Relaxed structures from a DFT study of C on Ga's site at the Ga core of the 30° Shockley partial in GaAs (F-43m)

They can include metastable forms and reference structures, such as a clean host or a free molecule. Learned potentials proposed many of the starting structures, and made any amorphous part.

The defect in the dipole's cell (As288CGa287, charge -1), relaxed in r2SCAN:
576
Lattice="21.4436 -19.6645 0.9696 20.3312 19.6645 -0.8532 0 0 16.0337" pbc="T T T"
As 12.489 9.421 -0.352
Ga 28.729 10.197 -0.3
As 17.193 6.14 -0.176
Ga 26.462 6.92 -0.203
As 19.485 9.398 -0.161
As 26.426 9.374 -0.213
Ga 14.819 10.249 -0.238
Ga 21.804 10.205 -0.157
As 14.832 12.717 -0.226
Ga 24.113 13.471 -0.156
As 21.91 2.848 -0.055
Ga 17.26 3.687 -0.107
Ga 24.22 3.657 -0.081
As 24.152 6.112 -0.144
Ga 19.517 6.944 -0.143
As 21.801 12.661 -0.127
Ga 17.17 13.508 -0.143
As 24.134 15.927 -0.084
As 17.229 15.965 -0.071
Ga 19.564 16.785 -0.036
As 12.968 -0.457 0.144
As 19.719 -0.417 0.08
Ga 15.214 0.416 0.061
Ga 22.025 0.395 0.069
Ga 19.857 -2.87 0.189
Ga 12.983 -2.921 0.286
Ga 26.825 -2.882 0.264
As 29.287 -6.933 0.417
As 31.619 -3.575 0.418
Ga 10.726 -6.316 0.461
Ga 31.611 -6.045 0.514
As 10.754 -3.904 0.471
As 8.392 -7.028 0.586
Ga 6.098 -2.908 0.712
Ga 33.975 -2.794 0.847
As 6.14 -0.432 0.855
Ga 3.902 0.44 0.957
As 41.178 -0.414 1.065
Ga 38.868 0.417 1.103
As 34.132 -0.353 1.245
As 4.223 2.883 1.195
Ga 6.583 3.688 1.264
As 6.637 6.146 1.37
Ga 34.462 3.743 1.486
As 34.515 6.184 1.516
As 32.176 2.943 1.622
Ga 8.981 6.936 1.562
Ga 29.94 6.899 1.597
Ga 11.324 10.266 1.628
As 11.428 2.812 1.686
As 13.688 6.139 1.729
As 29.901 9.365 1.658
As 9.583 -0.627 1.761
Ga 27.689 3.643 1.848
Ga 13.743 3.682 1.806
As 27.63 6.102 1.783
Ga 16.014 6.962 1.81
As 15.992 9.422 1.782
As 22.96 9.383 1.843
Ga 18.32 10.225 1.837
Ga 25.272 10.19 1.799
As 25.261 12.644 1.828
As 25.378 2.843 1.933
As 18.431 2.86 1.924
Ga 20.747 3.668 1.937
As 20.679 6.122 1.871
Ga 22.996 6.928 1.86
As 18.328 12.682 1.864
Ga 20.651 13.491 1.884
Ga 23.017 16.773 1.946
As 29.991 -0.421 2.016
As 20.699 15.948 1.96
As 16.276 -0.415 2.123
As 23.19 -0.427 2.09
Ga 11.764 0.397 2.076
Ga 18.576 0.41 2.087
Ga 25.486 0.391 2.074
As 18.73 -16.788 2.186
Ga 21.041 -15.96 2.16
As 21.104 -13.504 2.24
As 21.028 -3.69 2.205
Ga 16.402 -2.87 2.221
Ga 23.34 -2.878 2.215
Ga 16.487 -12.677 2.295
Ga 23.423 -12.686 2.257
As 16.493 -10.226 2.325
As 23.444 -10.23 2.289
Ga 18.801 -9.41 2.285
Ga 25.769 -9.415 2.338
As 18.778 -6.957 2.274
As 25.758 -6.961 2.317
Ga 14.148 -6.169 2.345
Ga 21.089 -6.142 2.264
As 14.11 -3.711 2.305
As 28.04 -3.684 2.308
Ga 11.869 -9.466 2.446
Ga 28.084 -6.134 2.394
Ga 9.553 -3.017 2.402
Ga 30.366 -2.817 2.358
Ga 32.14 0.622 2.381
As 30.447 -10.253 2.493
As 11.856 -7.018 2.484
As 32.784 -6.925 2.549
Ga 7.234 -6.216 2.604
As 7.249 -3.768 2.661
Ga 7.496 0.411 2.742
Ga 35.124 -6.131 2.755
As 35.174 -3.676 2.832
Ga 37.53 -2.881 2.923
As 2.816 -0.425 2.957
Ga 0.524 0.42 3.006
As 37.774 -0.428 3.117
Ga 35.489 0.375 3.207
As 7.799 2.826 3.256
As 35.612 2.861 3.431
Ga 33.374 6.981 3.542
Ga 10.171 3.591 3.611
Ga 31.079 3.82 3.641
As 10.164 6.076 3.599
As 31.052 6.237 3.649
Ga 12.491 6.941 3.708
As 12.491 9.415 3.66
Ga 28.747 10.183 3.686
As 17.186 6.137 3.834
Ga 26.479 6.926 3.795
As 19.485 9.399 3.844
As 26.436 9.381 3.79
Ga 14.822 10.235 3.78
Ga 21.806 10.209 3.85
As 14.838 12.697 3.805
Ga 24.127 13.481 3.849
As 28.838 2.844 3.856
As 14.926 2.859 3.855
Ga 17.253 3.68 3.907
Ga 24.224 3.66 3.929
As 24.165 6.116 3.862
Ga 19.512 6.943 3.866
As 21.81 12.667 3.877
Ga 17.171 13.498 3.876
As 24.175 15.942 3.918
As 21.916 2.851 3.955
As 17.225 15.953 3.961
Ga 19.554 16.777 3.982
As 19.761 -0.416 4.09
As 26.627 -0.427 4.111
Ga 15.056 0.413 4.096
Ga 22.057 0.4 4.087
Ga 28.92 0.365 4.055
As 22.185 -16.784 4.156
Ga 17.573 -15.962 4.205
Ga 24.514 -15.954 4.174
As 17.569 -3.69 4.224
As 24.524 -3.693 4.24
Ga 19.871 -2.869 4.2
As 12.731 -0.437 4.199
As 17.637 -13.503 4.281
As 24.584 -13.498 4.263
Ga 19.946 -12.683 4.252
Ga 26.915 -12.683 4.333
As 19.96 -10.227 4.286
Ga 15.342 -9.417 4.341
Ga 22.277 -9.41 4.289
As 15.321 -6.967 4.336
As 22.259 -6.956 4.277
Ga 17.623 -6.143 4.28
Ga 24.58 -6.144 4.306
Ga 12.935 -2.888 4.297
Ga 26.847 -2.871 4.28
As 13.044 -10.248 4.424
As 26.948 -10.222 4.357
As 29.294 -6.93 4.424
As 31.65 -3.58 4.432
Ga 29.282 -9.4 4.47
Ga 10.668 -6.156 4.475
Ga 31.625 -6.058 4.52
As 10.633 -3.673 4.493
As 8.387 -7.023 4.585
Ga 6.166 -2.911 4.713
As 6.413 -0.445 4.808
Ga 34.033 -2.838 4.852
Ga 4.086 0.413 4.92
Ga 32.25 0.626 4.863
As 41.149 -0.422 5.109
Ga 38.86 0.42 5.173
As 4.254 2.871 5.19
As 34.391 -0.425 5.255
Ga 6.6 3.678 5.255
As 6.648 6.14 5.366
Ga 34.513 3.751 5.459
As 34.536 6.192 5.524
As 32.233 2.968 5.592
Ga 8.986 6.937 5.563
Ga 11.325 10.269 5.637
As 11.385 2.788 5.718
As 13.675 6.122 5.744
Ga 29.908 6.989 5.685
As 29.891 9.427 5.697
Ga 13.722 3.658 5.824
Ga 27.68 3.665 5.846
As 27.623 6.124 5.803
Ga 16.006 6.949 5.823
As 15.99 9.41 5.799
As 22.961 9.383 5.85
Ga 18.321 10.215 5.847
Ga 25.274 10.185 5.807
As 25.256 12.637 5.84
As 25.381 2.847 5.944
As 18.438 2.863 5.931
Ga 20.753 3.672 5.946
As 20.683 6.125 5.877
Ga 23.001 6.929 5.865
As 18.335 12.671 5.875
Ga 20.657 13.487 5.891
Ga 23.028 16.776 5.941
As 30.262 -0.344 6.03
As 20.71 15.943 5.964
As 16.3 -0.417 6.072
As 23.214 -0.419 6.117
Ga 18.593 0.413 6.064
Ga 25.52 0.395 6.116
As 18.719 -16.782 6.192
Ga 21.034 -15.953 6.168
As 21.103 -13.497 6.249
As 21.037 -3.682 6.218
Ga 16.405 -2.87 6.216
Ga 23.352 -2.87 6.227
Ga 16.503 -12.666 6.303
Ga 23.422 -12.674 6.266
As 16.501 -10.216 6.337
As 23.449 -10.218 6.297
Ga 18.809 -9.402 6.297
Ga 25.776 -9.401 6.348
As 18.784 -6.949 6.288
As 25.773 -6.944 6.325
Ga 14.156 -6.163 6.341
Ga 21.096 -6.135 6.276
As 14.114 -3.709 6.284
As 28.076 -3.655 6.316
Ga 11.623 0.385 6.272
Ga 11.875 -9.45 6.427
As 11.861 -7.008 6.428
Ga 28.104 -6.113 6.401
Ga 30.407 -2.778 6.361
As 30.449 -10.252 6.5
As 32.784 -6.921 6.566
Ga 7.231 -6.236 6.619
Ga 9.519 -3.016 6.618
As 7.224 -3.79 6.704
Ga 35.124 -6.132 6.781
As 35.168 -3.675 6.879
Ga 37.519 -2.869 6.947
As 2.878 -0.421 6.899
Ga 7.347 0.432 6.941
Ga 0.592 0.422 6.967
As 9.513 -0.62 7.248
As 37.712 -0.409 7.177
Ga 35.417 0.46 7.315
As 7.759 2.852 7.285
As 35.612 2.915 7.452
Ga 33.376 6.993 7.548
Ga 10.147 3.609 7.634
Ga 31.088 3.722 7.622
As 10.154 6.088 7.611
As 31.077 6.175 7.655
Ga 12.487 6.946 7.718
As 12.489 9.421 7.67
Ga 28.728 10.202 7.721
As 17.193 6.142 7.842
Ga 26.467 6.922 7.818
As 26.428 9.376 7.805
Ga 14.822 10.239 7.794
As 14.839 12.702 7.826
As 14.946 2.858 7.861
As 28.825 2.877 7.864
Ga 17.259 3.69 7.911
Ga 24.231 3.661 7.945
As 24.157 6.116 7.875
Ga 19.517 6.946 7.874
As 19.486 9.4 7.856
Ga 21.806 10.206 7.859
As 21.802 12.661 7.889
Ga 17.177 13.496 7.881
Ga 24.114 13.471 7.859
As 24.134 15.927 7.932
As 21.919 2.851 7.966
As 17.239 15.949 7.964
Ga 19.574 16.778 7.989
As 22.206 -16.782 8.148
As 19.734 -0.409 8.103
As 26.765 -0.4 8.108
Ga 15.209 0.418 8.079
Ga 22.046 0.399 8.101
Ga 29.095 0.44 8.055
Ga 17.589 -15.953 8.22
Ga 24.53 -15.953 8.168
As 17.558 -3.68 8.233
As 24.546 -3.675 8.246
Ga 19.865 -2.862 8.207
As 12.965 -0.456 8.161
As 17.646 -13.495 8.292
As 24.592 -13.497 8.262
Ga 19.954 -12.677 8.264
Ga 26.924 -12.688 8.334
As 19.97 -10.22 8.295
Ga 15.336 -9.409 8.35
Ga 22.286 -9.402 8.299
As 15.309 -6.957 8.347
As 22.272 -6.947 8.284
Ga 17.616 -6.135 8.29
Ga 24.594 -6.129 8.314
Ga 12.982 -2.918 8.303
Ga 26.872 -2.851 8.288
As 13.028 -10.221 8.433
As 26.952 -10.224 8.363
As 29.293 -6.925 8.435
Ga 29.284 -9.398 8.478
Ga 10.726 -6.312 8.478
Ga 31.62 -6.044 8.533
As 10.753 -3.901 8.487
As 31.64 -3.565 8.452
As 8.392 -7.024 8.604
Ga 6.099 -2.912 8.727
Ga 34.005 -2.781 8.882
As 6.139 -0.434 8.87
Ga 3.901 0.441 8.973
As 41.247 -0.425 9.091
Ga 38.965 0.416 9.138
As 4.222 2.884 9.211
As 34.191 -0.339 9.282
Ga 6.582 3.689 9.28
As 6.638 6.147 9.386
Ga 34.51 3.762 9.499
As 34.541 6.202 9.53
As 32.212 3.012 9.618
Ga 8.981 6.94 9.579
Ga 11.324 10.278 9.647
As 11.426 2.812 9.703
As 13.687 6.139 9.747
Ga 29.924 6.963 9.685
As 29.897 9.41 9.703
As 9.58 -0.626 9.776
Ga 13.741 3.682 9.823
As 27.631 6.12 9.816
Ga 16.015 6.959 9.831
As 15.995 9.416 9.809
Ga 25.273 10.192 9.819
As 25.261 12.645 9.846
As 18.431 2.862 9.939
Ga 27.701 3.661 9.902
As 20.68 6.125 9.887
Ga 22.996 6.932 9.878
As 22.961 9.386 9.86
Ga 18.323 10.221 9.858
As 18.333 12.677 9.889
Ga 20.655 13.488 9.905
As 25.397 2.848 9.955
Ga 20.747 3.672 9.953
As 20.704 15.945 9.986
Ga 23.021 16.772 9.967
As 16.274 -0.412 10.138
As 23.255 -0.412 10.103
Ga 11.761 0.397 10.093
Ga 18.574 0.412 10.1
Ga 25.579 0.396 10.104
As 18.762 -16.785 10.186
Ga 21.062 -15.953 10.167
As 21.044 -3.678 10.218
Ga 16.404 -2.866 10.237
Ga 23.36 -2.864 10.23
As 30.175 -0.357 10.154
As 21.115 -13.497 10.255
Ga 16.509 -12.659 10.311
Ga 23.431 -12.677 10.272
As 16.505 -10.21 10.34
As 23.453 -10.22 10.306
Ga 18.813 -9.397 10.301
As 18.789 -6.945 10.29
As 25.77 -6.945 10.335
Ga 21.101 -6.13 10.279
As 14.111 -3.705 10.322
As 28.06 -3.655 10.332
Ga 25.776 -9.402 10.355
Ga 14.151 -6.16 10.364
Ga 28.096 -6.112 10.412
Ga 9.553 -3.016 10.419
Ga 30.386 -2.793 10.395
As 30.447 -10.248 10.511
Ga 11.875 -9.448 10.471
As 11.858 -7.004 10.504
Ga 32.312 0.762 10.55
As 32.781 -6.909 10.577
Ga 7.235 -6.215 10.625
As 7.249 -3.767 10.679
Ga 35.115 -6.097 10.789
Ga 7.492 0.412 10.758
As 35.145 -3.631 10.9
Ga 37.525 -2.89 10.947
As 2.832 -0.426 10.984
Ga 0.546 0.421 11.041
As 37.854 -0.449 11.128
Ga 35.596 0.386 11.204
As 7.796 2.827 11.273
As 35.689 2.865 11.416
Ga 10.169 3.592 11.629
Ga 31.101 3.807 11.636
As 10.163 6.078 11.616
Ga 33.389 6.985 11.555
As 31.074 6.224 11.694
Ga 12.491 6.944 11.724
As 12.489 9.42 11.677
Ga 28.742 10.197 11.73
Ga 26.471 6.934 11.825
As 26.432 9.387 11.812
Ga 14.819 10.244 11.799
As 14.833 12.709 11.824
As 28.862 2.845 11.896
As 14.925 2.859 11.871
Ga 17.252 3.678 11.923
Ga 24.225 3.662 11.946
As 17.187 6.133 11.852
As 24.161 6.118 11.879
Ga 19.512 6.942 11.883
As 19.487 9.398 11.864
Ga 21.807 10.208 11.868
As 21.813 12.666 11.897
Ga 17.17 13.5 11.897
Ga 24.128 13.481 11.868
As 24.178 15.942 11.939
As 21.917 2.852 11.966
As 17.221 15.953 11.985
Ga 19.551 16.778 12.003
As 19.764 -0.415 12.093
As 26.726 -0.399 12.15
Ga 15.054 0.413 12.111
Ga 22.062 0.4 12.081
As 22.188 -16.781 12.175
Ga 24.515 -15.953 12.193
Ga 17.619 -15.945 12.2
As 17.572 -3.688 12.238
Ga 19.874 -2.867 12.211
As 12.729 -0.436 12.216
Ga 29.073 0.369 12.229
As 17.658 -13.49 12.294
As 24.585 -13.498 12.281
Ga 19.961 -12.671 12.269
Ga 26.915 -12.682 12.349
As 19.97 -10.216 12.303
Ga 22.284 -9.401 12.306
As 22.266 -6.947 12.293
Ga 17.626 -6.14 12.295
Ga 24.588 -6.133 12.324
As 24.535 -3.68 12.255
Ga 12.935 -2.887 12.315
Ga 26.856 -2.847 12.309
As 13.048 -10.244 12.442
As 26.946 -10.223 12.373
Ga 15.346 -9.414 12.357
As 15.323 -6.964 12.352
As 29.283 -6.93 12.444
C 32.817 1.03 12.437
Ga 29.277 -9.399 12.487
Ga 10.668 -6.152 12.497
Ga 31.604 -6.044 12.543
As 10.633 -3.669 12.512
As 31.568 -3.571 12.483
As 8.384 -7.013 12.614
Ga 6.168 -2.909 12.732
As 6.416 -0.443 12.83
Ga 33.882 -2.681 12.852
Ga 4.089 0.414 12.947
As 41.149 -0.422 13.138
As 34.156 -0.154 13.11
Ga 38.861 0.424 13.2
As 4.251 2.872 13.211
As 32.413 2.672 13.336
Ga 6.598 3.679 13.274
Ga 34.574 3.746 13.432
As 6.648 6.141 13.383
As 34.539 6.184 13.534
Ga 8.986 6.94 13.58
As 11.385 2.789 13.735
Ga 29.922 6.955 13.729
As 29.895 9.403 13.722
Ga 11.325 10.278 13.652
Ga 13.722 3.657 13.84
As 13.675 6.122 13.759
As 27.621 6.122 13.821
Ga 16.007 6.949 13.838
As 15.991 9.41 13.811
Ga 25.27 10.187 13.829
As 18.436 2.86 13.945
Ga 27.681 3.663 13.877
As 20.681 6.123 13.894
Ga 22.997 6.928 13.883
As 22.959 9.382 13.868
Ga 18.321 10.215 13.864
As 25.255 12.639 13.86
As 18.335 12.671 13.893
Ga 20.657 13.487 13.908
As 25.376 2.845 13.955
Ga 20.75 3.669 13.958
As 20.71 15.944 13.982
Ga 23.028 16.777 13.96
As 16.299 -0.42 14.085
As 23.187 -0.425 14.112
Ga 18.592 0.409 14.071
Ga 25.485 0.387 14.095
As 18.722 -16.777 14.212
Ga 21.035 -15.954 14.191
As 21.03 -3.687 14.232
Ga 16.404 -2.873 14.231
Ga 23.343 -2.875 14.238
As 30.441 -0.242 14.193
As 21.103 -13.498 14.268
Ga 16.507 -12.671 14.313
Ga 23.421 -12.676 14.284
As 23.446 -10.222 14.315
Ga 18.807 -9.405 14.313
As 18.78 -6.952 14.304
As 25.766 -6.95 14.344
Ga 21.092 -6.139 14.291
As 14.113 -3.713 14.301
As 28.056 -3.66 14.34
Ga 11.625 0.386 14.29
As 16.501 -10.221 14.352
Ga 11.872 -9.459 14.448
Ga 25.771 -9.405 14.365
As 11.86 -7.015 14.446
Ga 14.154 -6.168 14.358
Ga 28.091 -6.112 14.421
Ga 30.338 -2.662 14.406
As 30.449 -10.249 14.515
As 32.777 -6.911 14.578
Ga 7.228 -6.228 14.643
Ga 9.52 -3.014 14.637
As 7.224 -3.784 14.725
Ga 35.103 -6.073 14.77
As 35.126 -3.594 14.839
As 2.869 -0.419 14.923
Ga 37.488 -2.849 14.951
Ga 0.579 0.421 14.996
Ga 7.351 0.433 14.961
As 37.593 -0.384 15.149
As 9.516 -0.619 15.268
Ga 35.271 0.52 15.264
As 7.76 2.854 15.302
As 35.601 2.945 15.48
Ga 31.119 3.417 15.512
As 31.095 5.982 15.62
As 10.155 6.089 15.627
Ga 33.343 6.944 15.555
Ga 10.148 3.61 15.651
Ga 12.488 6.947 15.732
Ga 28.903 0.308 15.947
As 28.781 2.785 15.87
As 14.947 2.856 15.877
As 26.606 -0.446 16.122
As 22.197 -16.784 16.175
Ga 17.588 -15.953 16.242
Ga 24.523 -15.955 16.191
As 17.551 -3.69 16.249
As 17.637 -13.498 16.31
As 24.588 -13.5 16.281
Ga 19.946 -12.682 16.281
As 19.962 -10.228 16.313
Ga 22.276 -9.414 16.317
As 22.256 -6.962 16.302
Ga 24.574 -6.152 16.331
Ga 17.607 -6.146 16.306
As 24.51 -3.704 16.266
Ga 26.921 -12.692 16.351
As 13.016 -10.259 16.446
As 26.948 -10.229 16.379
Ga 15.323 -9.432 16.365
As 15.301 -6.975 16.363
Ga 29.28 -9.402 16.494
